Relaxed surfaces of CaSi10N14 (P3m1)

Miller indices refer to the conventional cell with roughly a = 5.6 Å, c = 9.1 Å. A slab's termination, or an adsorbate's site, needn't be the most stable one. Unless it was free, the lattice is the bulk crystal's, which may come from another functional.

A (0001) slab (2 Ca, 28 N and 20 Si atoms), relaxed in r2SCAN with the first 25 atoms held:
50
Lattice="5.6274 0 0 -2.8137 4.8735 0 0 0 32.5781" pbc="T T F"
Si 0 0 12.096
N 1.431 0.826 12.563
N 4.197 0.826 12.563
N 2.814 3.221 12.563
Si 1.474 0.851 14.26
Si 4.153 0.851 14.26
Si 2.814 3.171 14.26
N 0 0 14.837
N 2.814 0.018 14.961
N 1.422 2.428 14.961
N 4.205 2.428 14.961
Si 0 3.249 15.952
Si 0 0 16.626
N 0 1.64 17.129
N -1.393 4.054 17.129
N 1.393 4.054 17.129
Ca 2.814 1.625 17.156
Si 0 1.706 18.868
Si -1.337 4.021 18.868
Si 1.337 4.021 18.868
N 0 0 19.416
N 2.814 0.068 19.387
N 1.466 2.403 19.387
N 4.162 2.403 19.387
Si 2.814 1.625 20.636
Si 0 0 7.715
N 0 1.61 7.994
N -1.419 4.068 7.994
N 1.419 4.068 7.994
Ca 2.814 1.625 8.175
Si 0 1.695 9.702
Si -1.346 4.026 9.702
Si 1.346 4.026 9.702
N 0 0 10.344
N 2.814 0.069 10.251
N 1.466 2.402 10.251
N 4.161 2.402 10.251
Si 2.814 1.625 11.483
Si 0 0 21.215
N 1.44 0.832 21.686
N 4.187 0.832 21.686
N 2.814 3.21 21.686
Si 1.422 0.821 23.378
Si 4.206 0.821 23.378
Si 2.814 3.232 23.378
N 0 0 23.901
N 2.814 0.026 24.047
N 1.43 2.424 24.047
N 4.198 2.424 24.047
Si 0 3.249 24.357

A (11-20) slab (4 Ca, 56 N and 40 Si atoms), relaxed in r2SCAN:
100
Lattice="9.1159 0 0 0 9.747 0 0 0 26.3924" pbc="T T F"
N 6.936 7.195 7.549
N 2.52 2.628 7.654
Si 1.594 4.017 7.794
N 9.092 4.063 7.763
N 4.513 5.568 7.831
Si 6.15 5.787 7.767
N 2.326 0.019 8.907
N 0.089 1.682 8.945
Si 1.819 1.701 8.881
Si 6.44 8.042 8.879
N 6.93 9.718 8.932
Ca 4.474 3.385 8.967
N 6.797 4.69 8.989
N 4.648 8.058 9.029
Si 8.256 3.505 9.143
N 2.362 4.962 9.065
Si 3.641 6.295 9.167
Si 3.964 9.538 9.174
Si 8.556 0.226 9.286
N 4.611 0.937 10.185
Si 6.319 0.844 10.298
N 6.907 2.457 10.269
Si 6.385 5.705 10.34
N 0.062 8.84 10.32
Si 1.762 8.893 10.306
N 2.421 2.459 10.39
Si 1.735 4.024 10.382
N 2.463 7.312 10.35
N 6.901 7.315 10.438
N 0.046 4.051 10.547
N 4.644 5.703 10.543
Si 6.361 3.137 11.749
Si 8.078 8.064 11.732
N 2.432 9.745 11.697
N 6.808 9.663 11.697
Si 3.361 1.668 11.767
N 4.615 3.215 11.796
N 6.891 4.856 11.845
N 0.052 6.535 11.809
Si 1.75 6.59 11.76
Ca 4.705 8.048 11.811
Si 4.098 4.837 11.91
N 2.316 4.882 11.858
Si 8.677 4.905 11.935
Si 6.325 0.822 13.045
Si 1.733 8.929 13.035
N 0.027 8.968 13.036
N 4.584 0.779 13.064
N 2.441 7.351 13.146
N 6.865 2.431 13.222
N 2.441 2.478 13.246
N 6.865 7.304 13.17
N 4.584 5.653 13.328
Si 6.325 5.696 13.347
N 0.027 4.094 13.356
Si 1.733 4.056 13.357
N 2.316 0.008 14.534
Si 8.677 0.032 14.457
Si 4.098 9.711 14.482
N 6.891 9.729 14.547
N 0.052 1.661 14.583
Si 1.75 1.717 14.633
Ca 4.705 3.174 14.582
Si 3.361 6.541 14.625
Si 6.361 8.01 14.643
N 4.615 8.088 14.597
Si 8.078 3.191 14.661
N 6.808 4.79 14.696
N 2.432 4.871 14.695
N 4.644 0.829 15.85
N 0.046 8.924 15.845
N 2.463 2.438 16.042
N 6.901 2.442 15.954
N 2.421 7.333 16.002
Si 1.735 8.898 16.01
Si 6.385 0.831 16.053
N 0.062 3.967 16.073
Si 1.762 4.019 16.087
Si 6.319 5.718 16.094
N 6.907 7.331 16.124
N 4.611 5.811 16.207
Si 8.556 5.1 17.107
Si 3.641 1.422 17.226
Si 3.964 4.664 17.218
Si 8.256 8.379 17.25
N 2.362 0.089 17.327
N 4.648 3.184 17.363
N 0.089 6.556 17.447
Ca 4.474 8.258 17.426
N 6.797 9.563 17.403
Si 6.44 3.168 17.513
N 6.93 4.845 17.46
N 2.326 4.892 17.485
Si 1.819 6.574 17.511
N 4.513 0.694 18.562
Si 6.15 0.914 18.625
Si 1.594 8.89 18.598
N 9.092 8.936 18.629
N 2.52 7.501 18.739
N 6.936 2.322 18.844

A (10-11) slab (3 Ca, 42 N and 30 Si atoms), relaxed in r2SCAN with the first 27 atoms held:
75
Lattice="5.6274 0 0 2.8137 10.3369 0 0 0 27.925" pbc="T T F"
Si 2.814 4.098 11.819
N 5.627 7.291 11.808
Si 2.814 1.317 12.267
Si 5.627 5.619 12.725
Si 5.627 8.765 12.652
N 1.393 1.374 13.227
N 4.234 1.374 13.227
Si 2.814 10.294 13.382
N 5.627 3.784 13.509
N 2.814 3.777 13.582
N 4.236 9.032 13.638
N 7.019 9.032 13.638
N 4.245 6.162 13.92
N 7.01 6.162 13.92
Si 1.337 2.892 14.076
Si 4.291 2.892 14.076
Si 2.814 5.361 14.429
Si 4.288 7.671 14.699
Si 6.967 7.671 14.699
N 5.627 0.236 15.356
Ca 2.814 0.253 15.382
N 1.466 2.587 15.747
N 4.162 2.587 15.747
N 2.814 7.779 15.721
N 5.627 7.896 15.764
Si 5.627 1.8 16.117
N 2.814 4.994 16.106
N 2.814 9.295 7.761
Si 5.627 0.547 8.209
Si 5.627 2.903 8.212
N 1.443 3.556 8.861
N 4.184 3.556 8.861
Si 2.814 7.995 8.891
N 2.814 6.14 9.076
N 1.453 0.949 9.238
N 4.175 0.949 9.238
N 5.627 6.025 9.238
Si 2.814 2.246 9.319
Si 1.44 5.182 9.612
Si 4.187 5.182 9.612
N 4.24 8.408 9.775
N 7.015 8.408 9.775
Si 5.627 7.499 10.133
Si 4.174 9.991 10.384
Si 7.081 9.991 10.384
N 2.814 2.516 11.074
Ca 5.627 2.597 11.237
N 1.366 4.841 11.346
N 4.262 4.841 11.346
N 5.627 10.099 11.428
N 2.814 10.265 11.411
Si 2.814 9.36 16.57
Si 2.814 3.289 17.035
Si 2.814 6.444 16.989
N 4.224 9.452 17.501
N 7.031 9.452 17.501
N 2.814 1.504 17.821
Si 5.627 7.933 17.768
N 4.24 6.705 17.926
N 7.015 6.705 17.926
N 5.627 1.584 17.95
N 1.548 3.886 18.143
N 4.08 3.886 18.143
Si 1.463 0.627 18.418
Si 4.165 0.627 18.418
Si 5.627 3.454 18.586
Si 4.168 5.364 19.133
Si 7.086 5.364 19.133
N 5.627 8.086 19.621
Ca 2.814 8.239 19.656
N 5.627 4.815 19.821
N 1.397 0.143 20.04
N 4.23 0.143 20.04
N 2.814 5.793 20.022
Si 5.627 9.647 20.156

A (11-22) slab (5 Ca, 70 N and 50 Si atoms), relaxed in r2SCAN with the first 48 atoms held:
125
Lattice="9.747 0 0 0 10.713 0 0 0 26.1753" pbc="T T F"
Si 5.725 8.528 11.044
Si 0 0.532 11.147
Si 8.894 3.215 11.068
Si 4.021 3.141 11.187
Si 4.874 5.912 11.162
Si 0.851 8.457 11.159
N 1.64 0.96 11.411
Ca 6.498 0.983 11.425
N 2.403 3.651 11.35
N 3.221 6.309 11.407
N 7.276 3.589 11.45
N 2.428 9.081 11.483
N 7.301 9.097 11.456
Si 1.706 2.439 12.325
Si 3.171 7.754 12.299
N 4.054 0.228 12.597
N 8.927 0.214 12.62
N 0 2.905 12.612
N 4.941 2.881 12.597
N 0.826 5.583 12.583
N 5.7 5.557 12.624
N 4.874 8.244 12.602
N 0.018 8.35 12.666
Si 8.123 9.193 13.187
Si 6.498 3.944 13.253
Si 0.851 7.05 13.438
Si 4.021 1.737 13.462
Si 4.874 9.767 13.541
Si 8.894 1.663 13.581
Si 0 4.434 13.556
Si 5.725 6.979 13.553
N 7.276 2.173 13.744
N 2.403 2.111 13.844
N 8.095 4.831 13.801
Ca 1.625 10.218 13.82
N 6.513 10.195 13.806
N 2.428 7.619 13.85
N 7.301 7.603 13.877
Si 6.579 0.961 14.719
Si 8.045 6.276 14.693
N 0.068 1.403 14.992
N 4.874 1.427 15.007
N 0.826 4.079 15.018
N 5.7 4.105 14.978
N 0 6.766 14.996
N 4.054 9.449 15.014
N 8.927 9.463 14.991
N 4.891 6.872 15.061
N 4.772 0.464 7.833
Si 3.767 9.749 7.802
N 3.862 3.267 7.918
N 9.734 5.881 7.869
N 0.775 8.298 7.906
N 0.216 0.593 8.026
N 8.942 3.011 7.984
N 5.927 5.613 8.022
Si 9.095 7.406 7.965
N 5.238 8.697 7.962
Si 4.227 4.825 8.385
N 2.953 5.924 8.419
Ca 1.58 2.564 8.544
Si 0.95 9.938 8.549
Si 8.565 1.461 8.585
Si 4.727 2.006 8.648
Si 8.859 4.552 8.602
Si 1.523 6.717 8.598
Si 6.028 7.263 8.58
Si 5.833 10.209 8.741
N 7.728 7.894 8.761
N 7.115 5.041 8.914
N 2.591 10.073 9.024
N 7.465 10.587 8.954
N 6.328 2.288 9.171
Si 6.481 3.782 9.915
Si 8.057 9.277 9.872
N 3.905 1.671 10.224
N 0.084 4.37 10.169
N 4.837 4.423 10.241
N 5.609 7.109 10.239
N 0.007 9.669 10.212
N 8.859 1.674 10.337
N 1.003 6.954 10.262
N 5.037 9.94 10.345
Si 3.313 0.003 10.751
Si 1.562 5.365 11.038
Si 1.788 2.493 15.424
Si 3.216 7.646 15.364
Si 8.971 0.238 15.906
Si 5.666 5.546 15.89
Si 3.958 0.192 15.975
Si 4.888 2.976 16.025
Si 0.927 5.523 15.961
Si 9.726 8.313 16.023
Ca 6.623 8.753 16.088
N 7.313 0.576 16.184
N 2.384 0.809 16.174
N 7.262 6.112 16.179
N 3.213 3.427 16.294
N 2.491 6.224 16.273
N 1.618 8.804 16.265
Si 1.66 10.326 17.23
Si 3.24 4.916 17.259
N 5.734 2.404 17.416
N 8.905 7.813 17.433
N 4.855 10.573 17.39
N 0.011 0.146 17.458
N 0.077 5.353 17.457
N 4.901 5.428 17.45
Si 8.109 5.95 17.727
Si 6.519 0.542 17.771
Si 6.991 3.098 18.263
Si 9.301 1.466 18.438
Si 0.92 4.213 18.447
Si 4.031 9.498 18.433
N 6.908 9.719 18.406
N 7.694 4.488 18.506
Si 5.41 6.737 18.454
Ca 1.717 7.412 18.465
N 4.235 7.867 18.649
N 2.443 9.872 18.641
N 7.667 1.592 18.749
N 0.619 2.642 18.701
N 2.392 4.919 18.708
N 7.009 6.977 18.76
Si 7.986 8.516 18.833

A (0001) slab (6 Ca, 84 N and 60 Si atoms), relaxed in r2SCAN with the first 75 atoms held:
150
Lattice="5.6274 0 0 2.8137 14.6205 0 0 0 32.5781" pbc="T T F"
Si 0 0 12.096
Si 2.814 4.874 12.096
Si 5.627 9.747 12.096
N 1.431 0.826 12.563
N 4.197 0.826 12.563
N 2.814 3.221 12.563
N 1.383 5.7 12.563
N 4.245 5.7 12.563
N 5.627 8.095 12.563
N 4.197 10.573 12.563
N 7.058 10.573 12.563
N 2.814 12.968 12.563
Si 1.474 0.851 14.26
Si 4.153 0.851 14.26
Si 2.814 3.171 14.26
Si 1.34 5.725 14.26
Si 4.288 5.725 14.26
Si 5.627 8.045 14.26
Si 4.153 10.598 14.26
Si 7.102 10.598 14.26
Si 2.814 12.918 14.26
N 0 0 14.837
N 2.814 4.874 14.837
N 5.627 9.747 14.837
N 2.814 0.018 14.961
N 1.422 2.428 14.961
N 4.205 2.428 14.961
N 5.627 4.891 14.961
N 4.236 7.301 14.961
N 7.019 7.301 14.961
N 2.814 9.765 14.961
N 4.205 12.175 14.961
N 7.05 12.175 14.961
Si 5.627 3.249 15.952
Si 2.814 8.123 15.952
Si 5.627 12.996 15.952
Si 0 0 16.626
Si 2.814 4.874 16.626
Si 5.627 9.747 16.626
N 5.627 1.64 17.129
N 1.393 4.054 17.129
N 4.234 4.054 17.129
N 2.814 6.513 17.129
N 4.207 8.927 17.129
N 7.048 8.927 17.129
N 5.627 11.387 17.129
N 4.234 13.801 17.129
N 7.021 13.801 17.129
Ca 2.814 1.625 17.156
Ca 5.627 6.498 17.156
Ca 2.814 11.372 17.156
Si 5.627 1.706 18.868
Si 1.337 4.021 18.868
Si 4.291 4.021 18.868
Si 2.814 6.579 18.868
Si 4.15 8.894 18.868
Si 7.105 8.894 18.868
Si 5.627 11.453 18.868
Si 4.291 13.768 18.868
Si 6.964 13.768 18.868
N 0 0 19.416
N 2.814 0.068 19.387
N 1.466 2.403 19.387
N 4.162 2.403 19.387
N 2.814 4.874 19.416
N 5.627 4.941 19.387
N 4.279 7.276 19.387
N 6.976 7.276 19.387
N 5.627 9.747 19.416
N 2.814 9.815 19.387
N 4.162 12.15 19.387
N 7.093 12.15 19.387
Si 2.814 1.625 20.636
Si 5.627 6.498 20.636
Si 2.814 11.372 20.636
Si 0 0 7.7
Si 2.814 4.874 7.7
Si 5.627 9.747 7.7
N 0.381 1.567 8.014
N 3.98 3.76 8.013
N 1.267 4.419 8.013
N 3.195 6.44 8.014
N 6.794 8.633 8.013
N 4.08 9.293 8.013
N 6.009 11.313 8.013
N 3.98 13.507 8.013
N 6.894 14.167 8.013
Ca 2.814 1.625 8.17
Ca 5.627 6.499 8.17
Ca 2.814 11.372 8.171
Si 5.714 1.692 9.699
Si 4.236 3.953 9.699
Si 1.306 4.103 9.699
Si 2.9 6.565 9.699
Si 7.049 8.827 9.699
Si 4.119 8.976 9.699
Si 5.713 11.438 9.699
Si 4.236 13.7 9.699
Si 6.933 13.849 9.699
N 0 0 10.348
N 2.727 0.059 10.262
N 4.213 2.333 10.262
N 1.501 2.483 10.263
N 2.814 4.874 10.348
N 5.541 4.932 10.262
N 1.399 7.206 10.263
N 4.314 7.356 10.263
N 5.627 9.747 10.348
N 2.727 9.806 10.262
N 4.213 12.08 10.263
N 7.128 12.229 10.262
Si 2.813 1.625 11.464
Si 5.627 6.498 11.463
Si 2.814 11.372 11.463
Si 5.627 0.011 21.216
Si 2.814 4.866 21.224
Si 5.627 9.744 21.206
N 1.443 0.821 21.682
N 4.184 0.821 21.682
N 2.814 3.208 21.688
N 1.375 5.718 21.683
N 4.253 5.718 21.683
N 5.627 8.092 21.685
N 4.188 10.577 21.691
N 7.067 10.576 21.691
N 2.814 12.949 21.686
Si 1.403 0.884 23.382
Si 4.224 0.884 23.382
Si 2.814 3.213 23.404
Si 1.369 5.631 23.379
Si 4.258 5.631 23.379
Si 5.627 8.099 23.371
Si 4.218 10.56 23.376
Si 7.037 10.56 23.376
Si 2.814 13.014 23.369
N 5.627 0.011 23.898
N 2.814 4.871 23.894
N 5.627 9.741 23.915
N 2.814 0.027 24.014
N 4.24 7.292 24.027
N 7.014 7.292 24.027
N 2.814 9.765 24.041
N 4.2 12.171 24.041
N 7.055 12.171 24.041
N 1.418 2.441 24.052
N 4.209 2.441 24.052
N 5.627 4.891 24.065
Si 2.814 8.103 24.097
Si 5.627 13.016 24.101
Si 5.627 3.245 24.728
